Relaxed point defects in BaCaO2 (Pnma)

Each is one defect in a periodic cell, named by the atoms that it adds and removes. Nearby atoms may have rearranged, and its site needn't be the most stable one. Unless it was free, the lattice is the bulk crystal's, which may come from another functional.

One O vacancy (Ba16Ca16O31, charge +2), relaxed in r2SCAN:
63
Lattice="6.256 -7.4262 0 6.256 7.4262 0 0 0 12.1267" pbc="T T T"
O 4.478 -2.78 0.188
O 4.509 0.929 0.239
O 10.698 0.929 0.236
O 4.479 4.638 0.188
Ca 3.691 -0.943 1.346
Ca 9.91 -0.936 1.314
Ca 3.689 2.801 1.345
Ca 9.909 2.795 1.315
Ba 6.812 -6.497 1.712
Ba 6.831 -2.784 1.738
Ba 6.836 0.93 1.717
Ba 6.83 4.641 1.739
O 5.279 -4.626 3.001
O 5.275 -0.923 3.014
O 8.388 -0.945 3.044
O 11.536 -0.943 3.001
O 5.274 2.78 3.014
O 8.388 2.804 3.046
O 8.405 -4.672 3.071
O 2.15 -0.895 3.07
Ba 3.71 -2.803 4.339
Ba 9.968 -2.764 4.339
Ba 3.72 0.928 4.332
Ba 9.911 0.929 4.288
Ca 6.808 -4.652 4.75
Ca 6.807 6.509 4.749
Ca 6.803 -0.937 4.762
Ca 6.801 2.796 4.763
O 7.606 -2.803 5.857
O 7.581 0.929 5.867
O 7.607 4.662 5.858
O 1.31 0.929 6.042
O 4.837 -4.648 6.233
O 11.093 -0.916 6.234
O 4.925 -0.954 6.313
O 4.926 2.814 6.315
Ca 5.57 -6.495 7.217
Ca 5.729 -2.836 7.361
Ca 5.714 0.929 7.356
Ca 5.728 4.698 7.361
Ba 2.668 -1.021 7.681
Ba 2.668 2.879 7.679
Ba 8.79 -0.932 7.773
Ba 8.79 2.79 7.773
O 3.902 0.929 9.04
O 7.232 -2.886 9.113
O 4.117 -2.812 9.072
O 7.241 0.928 9.111
O 10.604 0.929 9.131
O 4.118 4.67 9.073
O 7.23 4.744 9.113
Ba 5.726 -0.94 10.402
Ba 5.726 2.797 10.402
Ba 5.592 -4.531 10.543
Ba 5.593 6.391 10.542
Ca 8.823 -2.824 10.808
Ca 2.565 -2.743 10.807
Ca 8.877 0.928 10.824
Ca 2.757 0.929 10.991
O 8.018 -4.694 11.865
O 1.761 -0.873 11.866
O 8.043 -0.941 11.861
O 8.042 2.798 11.861

One O vacancy (Ba16Ca16O31, charge +1, atomic moments summing to 0.3 μB), relaxed in r2SCAN:
63
Lattice="6.256 -7.4262 0 6.256 7.4262 0 0 0 12.1267" pbc="T T T"
O 4.479 -2.785 0.2
O 4.476 0.929 0.226
O 10.713 0.93 0.22
O 4.48 4.645 0.202
Ca 3.681 -0.939 1.329
Ca 9.919 -0.929 1.311
Ca 3.68 2.797 1.328
Ca 9.918 2.789 1.311
Ba 6.82 -6.497 1.708
Ba 6.831 -2.785 1.724
Ba 6.831 0.929 1.719
Ba 6.83 4.643 1.725
O 5.276 -4.633 3.001
O 5.276 -0.926 3.01
O 11.533 -0.935 3.001
O 5.275 2.783 3.012
O 8.406 -4.653 3.062
O 2.15 -0.916 3.062
O 8.397 -0.934 3.052
O 8.397 2.793 3.053
Ba 3.706 -2.794 4.347
Ba 9.962 -2.773 4.346
Ba 3.704 0.929 4.342
Ba 9.937 0.93 4.323
Ca 6.806 -4.648 4.749
Ca 6.806 6.505 4.749
Ca 6.801 -0.932 4.761
Ca 6.8 2.79 4.762
O 7.606 -2.796 5.854
O 1.332 0.929 5.917
O 7.592 0.929 5.86
O 7.607 4.654 5.855
O 4.876 -4.651 6.258
O 4.919 -0.942 6.298
O 11.132 -0.918 6.257
O 4.92 2.8 6.299
Ca 5.647 -6.497 7.286
Ca 5.726 -2.813 7.367
Ca 5.711 0.929 7.366
Ca 5.725 4.672 7.367
Ba 2.628 -0.994 7.724
Ba 2.628 2.852 7.724
Ba 8.803 -0.921 7.777
Ba 8.803 2.778 7.778
O 4.112 -2.803 9.073
O 7.234 -2.815 9.119
O 4.02 0.928 9.059
O 7.237 0.928 9.118
O 10.464 0.929 9.096
O 4.113 4.66 9.073
O 7.234 4.675 9.119
Ba 5.704 -0.935 10.406
Ba 5.704 2.792 10.406
Ba 5.617 -4.575 10.482
Ba 5.617 6.433 10.483
Ca 2.568 -2.763 10.816
Ca 8.826 -2.803 10.816
Ca 8.852 0.929 10.826
Ca 2.684 0.93 10.921
O 8.029 -4.664 11.894
O 1.773 -0.902 11.894
O 8.036 -0.933 11.891
O 8.035 2.792 11.89

One Ba vacancy (Ba15Ca16O32, charge -2), relaxed in r2SCAN:
63
Lattice="6.256 -7.4262 0 6.256 7.4262 0 0 0 12.1267" pbc="T T T"
O 10.585 0.933 0.138
O 4.492 -2.819 0.19
O 4.464 0.933 0.209
O 4.492 4.682 0.187
Ca 3.634 -0.933 1.299
Ca 9.975 -0.896 1.332
Ca 3.634 2.799 1.298
Ca 9.973 2.759 1.333
Ba 6.841 -2.912 1.702
Ba 6.834 0.932 1.695
Ba 6.841 4.774 1.705
O 5.287 -0.891 2.987
O 5.286 2.755 2.987
O 5.209 -4.456 3.093
O 8.486 -4.481 3.112
O 2.229 -1.083 3.113
O 11.464 -1.107 3.092
O 8.413 -0.881 3.057
O 8.413 2.744 3.058
Ba 3.661 0.931 4.264
Ba 10.019 0.931 4.298
Ba 3.715 -2.77 4.385
Ba 9.973 -2.792 4.385
Ca 6.822 -4.673 4.678
Ca 6.81 -0.927 4.719
Ca 6.809 2.789 4.719
Ca 6.821 6.531 4.679
O 7.57 -2.789 5.847
O 7.615 0.932 5.842
O 7.57 4.649 5.85
O 1.377 0.928 5.862
O 4.914 -4.672 6.304
O 4.905 -0.922 6.29
O 11.168 -0.891 6.303
O 4.906 2.784 6.289
Ca 5.721 -6.495 7.383
Ca 5.722 -2.799 7.355
Ca 5.698 0.932 7.356
Ca 5.72 4.661 7.355
Ba 2.55 -0.924 7.791
Ba 8.816 -0.909 7.755
Ba 2.55 2.789 7.789
Ba 8.817 2.772 7.758
O 4.121 -2.809 9.043
O 4.12 4.67 9.044
O 7.236 -2.753 9.098
O 0.979 0.933 9.137
O 4.086 0.932 9.077
O 7.213 0.931 9.091
O 10.356 0.929 9.066
O 7.235 4.618 9.098
Ba 5.657 -0.936 10.424
Ba 5.66 2.797 10.423
Ba 5.72 -4.669 10.494
Ba 5.722 6.533 10.495
Ca 2.608 -2.858 10.793
Ca 8.863 -2.7 10.795
Ca 8.806 0.936 10.822
Ca 2.555 0.932 10.892
O 8.127 -4.528 11.796
O 1.873 -1.033 11.797
O 7.982 -0.912 11.899
O 7.983 2.782 11.9

One Ba vacancy (Ba15Ca16O32, charge -1, atomic moments summing to 0.9 μB), relaxed in r2SCAN:
63
Lattice="6.256 -7.4262 0 6.256 7.4262 0 0 0 12.1267" pbc="T T T"
O 10.585 0.932 0.132
O 4.499 -2.817 0.202
O 4.476 0.932 0.216
O 4.497 4.68 0.201
Ca 3.627 -0.929 1.276
Ca 9.966 -0.89 1.309
Ca 3.628 2.793 1.275
Ca 9.967 2.754 1.31
Ba 6.832 -2.909 1.678
Ba 6.829 0.933 1.673
Ba 6.832 4.772 1.678
O 5.282 -0.906 2.987
O 5.282 2.771 2.987
O 5.208 -4.476 3.097
O 8.486 -4.499 3.115
O 2.228 -1.065 3.116
O 11.462 -1.087 3.098
O 8.407 -0.902 3.05
O 8.407 2.765 3.051
Ba 3.66 0.931 4.301
Ba 9.996 0.933 4.32
Ba 3.704 -2.778 4.392
Ba 9.959 -2.786 4.392
Ca 6.815 -4.673 4.714
Ca 6.799 -0.933 4.74
Ca 6.798 2.796 4.74
Ca 6.812 6.533 4.716
O 7.586 -2.79 5.841
O 7.615 0.931 5.824
O 7.585 4.652 5.842
O 1.385 0.93 5.86
O 4.922 -4.671 6.285
O 4.91 -0.924 6.275
O 11.175 -0.892 6.284
O 4.91 2.788 6.275
Ca 5.722 -6.495 7.392
Ca 5.725 -2.8 7.361
Ca 5.697 0.933 7.36
Ca 5.723 4.663 7.361
Ba 2.554 -0.921 7.806
Ba 8.821 -0.904 7.766
Ba 2.555 2.783 7.806
Ba 8.821 2.768 7.766
O 4.125 -2.812 9.04
O 4.124 4.675 9.041
O 7.243 -2.75 9.095
O 0.979 0.93 9.14
O 4.092 0.931 9.08
O 7.212 0.931 9.09
O 10.358 0.932 9.063
O 7.242 4.61 9.096
Ba 5.66 -0.94 10.41
Ba 5.66 2.802 10.41
Ba 5.725 -4.666 10.484
Ba 5.724 6.529 10.483
Ca 2.611 -2.861 10.789
Ca 8.866 -2.698 10.789
Ca 8.805 0.934 10.813
Ca 2.553 0.933 10.887
O 8.133 -4.523 11.806
O 1.878 -1.039 11.806
O 7.983 -0.912 11.917
O 7.984 2.78 11.918

One Ca vacancy (Ba16Ca15O32, charge -2), relaxed in r2SCAN:
63
Lattice="6.256 -7.4262 0 6.256 7.4262 0 0 0 12.1267" pbc="T T T"
O 4.45 -2.756 0.227
O 10.745 0.93 0.208
O 4.448 4.609 0.228
O 4.68 0.927 0.318
Ca 3.63 -0.875 1.249
Ca 3.627 2.729 1.247
Ca 9.946 -0.937 1.292
Ca 9.943 2.794 1.294
Ba 6.896 -6.501 1.583
Ba 6.805 -2.764 1.724
Ba 6.844 0.927 1.73
Ba 6.81 4.629 1.72
O 5.285 -4.651 2.993
O 5.252 -0.911 3.039
O 11.539 -0.921 2.995
O 5.253 2.772 3.035
O 8.417 -4.666 3.074
O 2.165 -0.901 3.076
O 8.434 -0.942 3.063
O 8.431 2.798 3.063
Ba 3.705 -2.763 4.349
Ba 9.976 0.931 4.315
Ba 9.959 -2.809 4.353
Ba 3.7 0.931 4.356
Ca 6.812 -4.647 4.74
Ca 6.814 -0.937 4.745
Ca 6.812 2.793 4.746
Ca 6.812 6.505 4.74
O 7.6 -2.79 5.841
O 1.323 0.929 5.819
O 7.642 0.927 5.805
O 7.6 4.647 5.84
O 4.873 -4.604 6.241
O 11.13 -0.963 6.241
O 4.94 -0.945 6.262
O 4.943 2.802 6.263
Ca 5.635 -6.496 7.305
Ca 5.767 0.928 7.321
Ca 5.71 -2.788 7.379
Ca 5.709 4.646 7.379
Ba 8.807 -0.96 7.797
Ba 8.808 2.817 7.796
Ba 2.568 -0.844 7.904
Ba 2.565 2.7 7.905
O 0.854 0.926 8.941
O 4.214 0.928 8.906
O 10.319 0.928 9.032
O 4.108 -2.797 9.084
O 7.229 -2.768 9.13
O 7.249 0.929 9.107
O 7.229 4.628 9.131
O 4.108 4.652 9.084
Ba 5.799 -4.678 10.412
Ba 5.584 -0.86 10.424
Ba 5.583 2.717 10.426
Ba 5.798 6.533 10.418
Ca 8.841 0.928 10.804
Ca 2.561 -2.806 10.857
Ca 8.815 -2.763 10.858
O 8.046 -0.893 11.921
O 8.045 2.75 11.921
O 7.871 -4.405 12.085
O 1.622 -1.16 12.08

One interstitial O atom (Ba16Ca16O33, charge -2), loosely relaxed in r2SCAN:
65
Lattice="6.256 -7.4262 0 6.256 7.4262 0 0 0 12.1267" pbc="T T T"
O 4.485 -2.787 0.186
O 4.521 0.848 0.157
O 10.775 1.006 0.159
Ca 3.692 -0.947 1.312
Ca 9.947 2.8 1.314
Ca 9.912 -0.891 1.355
Ca 3.651 2.736 1.362
Ba 6.835 -6.55 1.691
Ba 6.835 0.973 1.694
Ba 6.766 4.643 1.715
Ba 6.848 -2.786 1.775
O 9.252 -2.789 1.923
O 5.271 -4.636 3.035
O 5.269 -0.939 3.036
O 2.164 -1.029 3.059
O 11.558 -0.842 3.062
O 5.304 2.697 3.061
O 8.418 2.878 3.06
O 8.338 -0.483 3.159
O 2.082 2.332 3.158
Ba 9.909 -2.786 4.27
Ba 3.719 -2.789 4.357
Ba 3.726 0.886 4.395
Ba 9.979 0.967 4.392
Ca 6.807 -4.714 4.773
Ca 6.805 -0.862 4.773
Ca 6.826 2.776 4.769
Ca 6.828 6.494 4.768
O 7.581 -2.787 5.778
O 1.368 0.88 5.937
O 7.625 0.967 5.94
O 7.625 4.635 5.868
O 4.942 -4.644 6.333
O 4.941 -0.933 6.334
O 11.196 -0.917 6.3
O 4.94 2.768 6.301
Ca 5.741 -6.506 7.397
Ca 5.746 -2.789 7.384
Ca 5.74 0.931 7.398
Ca 5.717 4.639 7.359
Ba 2.579 -0.927 7.783
Ba 8.841 -0.934 7.796
Ba 2.583 2.788 7.792
Ba 8.837 2.783 7.786
O 4.1 4.637 9.023
O 4.137 -2.786 9.075
O 7.287 -2.785 9.122
O 1.027 0.947 9.116
O 4.125 0.917 9.054
O 7.282 0.913 9.117
O 10.382 0.936 9.054
O 7.271 4.641 9.093
Ba 5.738 -4.636 10.431
Ba 5.739 -0.935 10.431
Ba 5.713 2.789 10.407
Ba 5.714 6.493 10.403
Ca 2.603 -2.787 10.825
Ca 2.629 0.904 10.818
Ca 8.886 0.955 10.818
Ca 8.939 -2.783 10.948
O 8.056 -4.7 11.85
O 1.82 -0.937 11.91
O 8.055 -0.866 11.852
O 8.072 2.794 11.914
O 4.845 4.648 12.017

One interstitial O atom (Ba16Ca16O33, charge -1, atomic moments summing to 0.9 μB), loosely relaxed in r2SCAN:
65
Lattice="6.256 -7.4262 0 6.256 7.4262 0 0 0 12.1267" pbc="T T T"
O 4.526 -2.787 0.199
O 4.529 0.815 0.159
O 10.784 1.037 0.161
Ca 3.7 -0.972 1.32
Ca 9.955 2.825 1.32
Ca 9.909 -0.745 1.369
Ca 3.655 2.593 1.372
O 9.442 -2.789 1.586
Ba 6.838 -6.523 1.719
Ba 6.834 0.947 1.718
Ba 6.877 -2.783 1.764
Ba 6.793 4.641 1.758
O 5.285 -4.629 3.029
O 5.281 -0.946 3.031
O 2.165 -0.991 3.07
O 11.549 -0.833 3.05
O 8.378 -0.665 3.143
O 2.123 2.521 3.143
O 5.294 2.687 3.052
O 8.42 2.841 3.068
Ba 9.923 -2.784 4.226
Ba 3.731 -2.791 4.369
Ba 3.714 0.882 4.412
Ba 9.974 0.974 4.417
Ca 6.806 -4.68 4.786
Ca 6.804 -0.899 4.784
Ca 6.816 2.784 4.777
Ca 6.812 6.494 4.776
O 7.611 -2.788 5.809
O 1.362 0.895 5.905
O 7.616 0.954 5.9
O 7.618 4.641 5.869
O 4.941 -4.637 6.326
O 4.936 -0.933 6.323
O 11.178 -0.924 6.298
O 4.923 2.774 6.295
Ca 5.735 -6.505 7.389
Ca 5.751 -2.783 7.397
Ca 5.737 0.931 7.39
Ca 5.71 4.637 7.361
Ba 2.575 -0.934 7.775
Ba 8.828 -0.945 7.802
Ba 2.578 2.8 7.802
Ba 8.828 2.784 7.77
O 4.124 -2.789 9.068
O 1.013 0.903 9.116
O 4.122 0.929 9.053
O 10.378 0.924 9.054
O 7.269 0.953 9.117
O 4.114 4.64 9.083
O 7.253 4.639 9.118
O 7.288 -2.788 9.15
Ba 5.73 -4.642 10.418
Ba 5.73 -0.932 10.416
Ba 5.703 2.765 10.403
Ba 5.705 6.515 10.404
Ca 2.608 -2.786 10.824
Ca 2.615 0.878 10.81
Ca 8.871 0.978 10.811
Ca 8.898 -2.785 10.979
O 8.043 -4.742 11.872
O 1.799 -0.96 11.931
O 8.041 -0.83 11.871
O 8.053 2.815 11.932
O 4.746 4.644 12.114

One interstitial Ba atom (Ba17Ca16O32, charge +2), loosely relaxed in r2SCAN:
65
Lattice="6.256 -7.4262 0 6.256 7.4262 0 0 0 12.1267" pbc="T T T"
O 4.433 -2.74 0.19
O 4.422 0.888 0.187
O 10.737 0.984 0.257
O 4.484 4.582 0.256
Ba 6.073 -0.916 0.586
Ca 9.917 -0.931 1.26
Ca 3.782 2.704 1.339
Ca 10.04 2.866 1.336
Ca 3.368 -0.929 1.393
Ba 6.755 -6.602 1.716
Ba 6.756 4.738 1.714
Ba 7.163 -3.28 2.078
Ba 7.171 1.418 2.102
O 8.296 -0.939 2.885
O 5.212 -0.924 3.002
O 11.477 -0.929 3.045
O 5.348 -4.723 3.076
O 2.07 -0.928 3.135
O 5.348 2.863 3.077
O 2.288 2.526 3.163
O 8.547 3.054 3.162
Ba 10.014 -2.773 4.424
Ba 3.77 -2.737 4.432
Ba 3.77 0.886 4.428
Ba 10.018 0.918 4.429
Ca 6.804 -0.933 4.709
Ca 6.798 6.501 4.814
Ca 6.843 -4.807 4.856
Ca 6.839 2.956 4.86
O 7.581 -2.842 5.702
O 7.575 0.984 5.687
O 1.404 0.846 5.958
O 7.66 4.728 5.958
O 4.937 -4.753 6.247
O 11.137 -0.927 6.29
O 4.939 2.894 6.252
O 5.037 -0.931 6.43
Ca 5.764 -2.915 7.265
Ca 5.762 1.053 7.266
Ca 5.727 -6.537 7.439
Ca 5.725 4.681 7.438
Ba 2.503 -0.93 7.776
Ba 8.851 -0.928 7.795
Ba 2.588 2.772 7.767
Ba 8.842 2.796 7.765
O 4.095 -2.882 9.019
O 7.259 -2.864 9.032
O 4.096 1.018 9.017
O 7.257 1.004 9.031
O 10.376 0.926 9.075
O 4.121 4.645 9.074
O 0.979 0.919 9.175
O 7.236 4.644 9.178
Ba 5.609 -0.933 9.701
Ba 5.706 -4.651 10.418
Ba 5.702 2.789 10.42
Ba 5.636 6.497 10.443
Ca 8.88 -2.87 10.796
Ca 2.561 -2.788 10.832
Ca 2.559 0.929 10.83
Ca 8.877 1.008 10.797
O 8.283 -0.932 11.678
O 8.038 -4.656 12.035
O 1.71 -0.931 11.95
O 8.038 2.795 12.038

One interstitial Ba atom (Ba17Ca16O32, charge +1, atomic moments summing to 0.5 μB), loosely relaxed in r2SCAN:
65
Lattice="6.256 -7.4262 0 6.256 7.4262 0 0 0 12.1267" pbc="T T T"
O 4.516 4.573 0.248
O 4.414 -2.778 0.262
O 4.31 0.887 0.319
O 10.75 0.976 0.255
Ba 6.086 -0.921 0.493
Ca 9.915 -0.943 1.249
Ca 10.013 2.832 1.347
Ca 3.398 -0.958 1.427
Ca 3.728 2.745 1.359
Ba 6.768 -6.609 1.72
Ba 6.77 4.744 1.718
Ba 7.075 1.425 1.977
Ba 7.072 -3.256 2.067
O 8.291 -0.932 2.869
O 5.208 -0.941 3.012
O 5.329 -4.739 3.098
O 11.474 -0.929 3.051
O 5.326 2.881 3.078
O 2.068 -0.934 3.162
O 2.253 2.569 3.186
O 8.519 2.994 3.168
Ba 3.75 -2.759 4.431
Ba 10.003 -2.777 4.411
Ba 3.759 0.889 4.406
Ba 9.986 0.918 4.402
Ca 6.799 -0.92 4.693
Ca 6.845 2.927 4.834
Ca 6.787 6.498 4.825
Ca 6.84 -4.804 4.863
O 7.571 -2.827 5.699
O 7.581 0.967 5.707
O 7.655 4.715 5.945
O 1.406 0.844 5.962
O 4.934 2.892 6.232
O 4.942 -4.752 6.257
O 11.145 -0.932 6.303
O 5.024 -0.926 6.424
Ca 5.762 1.07 7.244
Ca 5.764 -2.912 7.266
Ca 5.741 4.664 7.441
Ca 5.734 -6.538 7.451
Ba 2.513 -0.928 7.806
Ba 8.889 -0.922 7.778
Ba 2.601 2.763 7.77
Ba 8.856 2.819 7.765
O 7.302 1.068 8.949
O 4.123 -2.866 9.041
O 7.284 -2.901 9.006
O 4.108 1.023 9.046
O 10.377 0.924 9.077
O 4.132 4.639 9.051
O 0.987 0.922 9.186
O 7.257 4.672 9.175
Ba 5.728 -0.883 9.626
Ba 5.687 -4.642 10.437
Ba 5.752 2.762 10.468
Ba 5.634 6.486 10.451
Ca 8.905 -2.906 10.776
Ca 2.597 -2.756 10.845
Ca 8.84 1.009 10.802
Ca 2.563 0.927 10.867
O 8.371 -0.979 11.635
O 1.7 -0.93 11.976
O 8.076 2.867 12.042
O 8.002 -4.643 12.051

One interstitial Ca atom (Ba16Ca17O32, charge +2), relaxed in r2SCAN:
65
Lattice="6.256 -7.4262 0 6.256 7.4262 0 0 0 12.1267" pbc="T T T"
O 10.778 0.778 0.191
O 4.521 4.793 0.19
O 4.397 -2.812 0.268
O 4.397 0.954 0.269
Ca 5.853 6.498 0.719
Ca 3.625 -0.928 1.322
Ca 9.578 -0.928 1.349
Ca 10.023 2.669 1.299
Ca 3.77 2.9 1.3
Ba 6.729 -2.718 1.72
Ba 6.728 0.865 1.718
Ba 7.154 -6.152 1.939
Ba 7.153 4.297 1.936
O 11.521 -0.93 2.869
O 5.35 -4.632 3.011
O 2.116 -0.928 3.02
O 5.233 -0.927 3.025
O 5.35 2.777 3.013
O 8.51 -4.467 3.093
O 8.326 -0.926 3.124
O 8.51 2.613 3.094
Ba 3.739 -2.783 4.404
Ba 10.004 -2.753 4.378
Ba 3.736 0.927 4.4
Ba 10.01 0.9 4.379
Ca 6.793 6.502 4.701
Ca 6.827 -4.544 4.815
Ca 6.783 -0.929 4.804
Ca 6.826 2.688 4.818
O 1.329 0.957 5.748
O 7.581 4.617 5.743
O 7.634 -2.738 5.912
O 7.635 0.881 5.911
O 4.924 -4.573 6.249
O 4.921 2.719 6.247
O 4.88 -0.924 6.293
O 11.209 -0.928 6.303
Ca 5.729 -6.432 7.281
Ca 5.73 4.577 7.282
Ca 5.705 -2.761 7.412
Ca 5.708 0.911 7.413
Ba 8.774 -0.928 7.742
Ba 2.56 -0.931 7.75
Ba 2.56 2.788 7.771
Ba 8.812 2.786 7.765
O 10.349 0.984 9.017
O 4.092 4.59 9.016
O 4.086 -2.78 9.101
O 4.085 0.92 9.099
O 0.977 0.962 9.06
O 7.232 4.607 9.061
O 7.215 -2.789 9.156
O 7.216 0.935 9.159
Ba 5.621 6.498 9.951
Ba 5.679 -4.636 10.397
Ba 5.628 -0.929 10.418
Ba 5.672 2.78 10.393
Ca 2.547 -2.8 10.83
Ca 8.816 -2.77 10.787
Ca 8.818 0.916 10.788
Ca 2.547 0.952 10.831
O 1.639 -0.925 11.913
O 7.943 -0.927 11.917
O 8.068 -4.597 11.969
O 8.068 2.746 11.965

O in place of one Ba atom (Ba15Ca16O33, charge -2), loosely relaxed in r2SCAN:
64
Lattice="6.256 -7.4262 0 6.256 7.4262 0 0 0 12.1267" pbc="T T T"
O 10.611 0.982 0.047
O 4.522 -2.81 0.173
O 4.497 0.965 0.191
O 4.536 4.729 0.163
Ca 3.672 -0.913 1.273
Ca 10.053 -0.832 1.326
Ca 3.669 2.837 1.285
Ca 10.046 2.755 1.339
Ba 6.969 4.721 1.602
Ba 6.888 -2.882 1.687
Ba 6.867 0.938 1.681
O 11.764 -0.052 2.812
O 5.329 -0.855 2.965
O 5.295 2.744 2.966
O 8.417 2.776 3.031
O 8.484 -4.503 3.087
O 5.227 -4.352 3.074
O 2.267 -1.108 3.08
O 8.493 -0.865 3.08
O 5.24 5.926 3.125
Ba 3.684 0.93 4.226
Ba 3.75 -2.729 4.381
Ba 9.945 1.033 4.38
Ba 9.876 -2.871 4.475
Ca 6.802 -4.724 4.636
Ca 6.859 6.573 4.649
Ca 6.817 -0.918 4.709
Ca 6.785 2.849 4.696
O 7.546 -2.816 5.814
O 7.57 0.97 5.817
O 7.6 4.681 5.843
O 1.431 0.927 5.87
O 4.92 -4.673 6.295
O 4.917 -0.911 6.272
O 11.175 -0.867 6.258
O 4.905 2.81 6.286
Ca 5.734 -2.788 7.337
Ca 5.703 0.947 7.336
Ca 5.739 4.696 7.33
Ca 5.741 -6.489 7.367
Ba 8.818 -0.887 7.744
Ba 8.817 2.809 7.747
Ba 2.568 -0.908 7.79
Ba 2.552 2.806 7.805
O 4.144 -2.807 9.028
O 10.359 0.929 9.019
O 4.136 4.71 9.018
O 7.257 -2.707 9.078
O 0.996 0.96 9.126
O 4.098 0.951 9.067
O 7.224 0.958 9.068
O 7.252 4.639 9.08
Ba 5.676 -0.914 10.397
Ba 5.665 2.826 10.393
Ba 5.742 -4.658 10.473
Ba 5.752 6.557 10.487
Ca 2.64 -2.846 10.769
Ca 8.893 -2.666 10.787
Ca 8.823 0.96 10.798
Ca 2.578 0.962 10.888
O 8.156 -4.49 11.777
O 1.927 -1.017 11.764
O 8.008 -0.877 11.895
O 7.981 2.804 11.877

O in place of one Ba atom (Ba15Ca16O33, charge -4), relaxed in r2SCAN:
64
Lattice="6.256 -7.4262 0 6.256 7.4262 0 0 0 12.1267" pbc="T T T"
O 4.471 -2.896 0.141
O 10.569 0.93 0.128
O 4.472 4.755 0.141
Ca 9.937 -0.879 1.336
Ca 9.94 2.739 1.337
Ca 3.529 -1.002 1.363
Ca 3.531 2.86 1.363
O 2.698 0.929 1.582
Ba 6.778 -2.874 1.683
Ba 6.746 0.93 1.679
Ba 6.778 4.726 1.688
O 5.237 -0.955 3.009
O 5.235 2.811 3.01
O 5.167 -4.483 3.104
O 11.422 -1.089 3.1
O 8.376 -0.818 3.062
O 8.378 2.676 3.066
O 8.385 -4.162 3.216
O 2.13 -1.409 3.214
Ba 3.407 0.926 4.017
Ba 9.981 0.924 4.292
Ba 3.705 -2.803 4.458
Ba 9.961 -2.759 4.458
Ca 6.772 -4.616 4.71
Ca 6.763 -0.921 4.715
Ca 6.762 2.785 4.715
Ca 6.77 6.471 4.709
O 1.286 0.927 5.83
O 7.585 0.932 5.835
O 7.536 -2.747 5.904
O 7.538 4.604 5.907
O 4.89 -4.676 6.328
O 4.887 -0.952 6.303
O 11.148 -0.888 6.329
O 4.886 2.812 6.301
Ca 5.643 0.931 7.317
Ca 5.69 -6.494 7.403
Ca 5.7 -2.797 7.374
Ca 5.697 4.657 7.373
Ba 8.774 -0.907 7.74
Ba 8.772 2.764 7.745
Ba 2.53 2.75 7.848
Ba 2.534 -0.889 7.852
O 4.082 -2.838 9.009
O 4.061 0.932 9.003
O 4.081 4.694 9.011
O 7.232 -2.75 9.075
O 7.196 0.928 9.053
O 10.312 0.928 9.066
O 7.232 4.611 9.074
O 0.94 0.931 9.16
Ba 5.606 -0.926 10.406
Ba 5.612 2.784 10.403
Ba 5.722 -4.653 10.488
Ba 5.722 6.514 10.489
Ca 2.599 -2.922 10.773
Ca 8.855 -2.647 10.775
Ca 8.767 0.932 10.821
Ca 2.524 0.928 11.334
O 8.045 -4.395 11.751
O 1.79 -1.175 11.752
O 7.972 -0.897 11.911
O 7.973 2.76 11.915
O 4.834 0.933 12.01

O in place of one Ba atom (Ba15Ca16O33, charge -1, atomic moments summing to 0.9 μB), loosely relaxed in r2SCAN:
64
Lattice="6.256 -7.4262 0 6.256 7.4262 0 0 0 12.1267" pbc="T T T"
O 10.614 0.965 0.05
O 4.526 -2.82 0.188
O 4.502 0.96 0.204
O 4.535 4.723 0.176
Ca 3.663 -0.917 1.265
Ca 10.005 -0.84 1.292
Ca 10.016 2.743 1.308
Ca 3.656 2.829 1.265
Ba 6.974 4.707 1.58
Ba 6.866 -2.874 1.67
Ba 6.858 0.925 1.672
O 11.758 -0.041 2.815
O 5.32 -0.873 2.965
O 5.289 2.78 2.969
O 8.409 2.785 3.035
O 8.479 -4.508 3.093
O 5.208 -4.405 3.082
O 2.252 -1.104 3.08
O 8.492 -0.874 3.077
O 5.248 5.971 3.096
Ba 3.685 0.923 4.249
Ba 3.738 -2.721 4.387
Ba 9.92 1.026 4.397
Ba 9.866 -2.836 4.474
Ca 6.792 -4.718 4.68
Ca 6.81 -0.915 4.712
Ca 6.779 2.859 4.72
Ca 6.865 6.57 4.677
O 7.561 -2.807 5.808
O 7.576 0.976 5.806
O 7.614 4.691 5.844
O 1.435 0.929 5.863
O 11.186 -0.873 6.226
O 4.933 -4.668 6.288
O 4.928 -0.9 6.264
O 4.909 2.827 6.27
Ca 5.741 -2.782 7.34
Ca 5.708 0.963 7.337
Ca 5.744 4.697 7.341
Ca 5.743 -6.494 7.368
Ba 8.827 -0.884 7.749
Ba 2.576 -0.902 7.798
Ba 2.558 2.798 7.808
Ba 8.814 2.8 7.752
O 4.151 -2.803 9.02
O 10.363 0.936 9.018
O 4.141 4.714 9.016
O 7.265 -2.708 9.078
O 7.221 0.945 9.076
O 0.997 0.954 9.127
O 4.108 0.96 9.069
O 7.261 4.625 9.083
Ba 5.677 -0.919 10.4
Ba 5.668 2.826 10.389
Ba 5.753 -4.647 10.467
Ba 5.752 6.553 10.481
Ca 2.652 -2.85 10.762
Ca 8.895 -2.667 10.779
Ca 8.825 0.96 10.786
Ca 2.58 0.956 10.885
O 8.163 -4.491 11.781
O 1.929 -1.03 11.768
O 8.024 -0.878 11.916
O 8.004 2.801 11.898
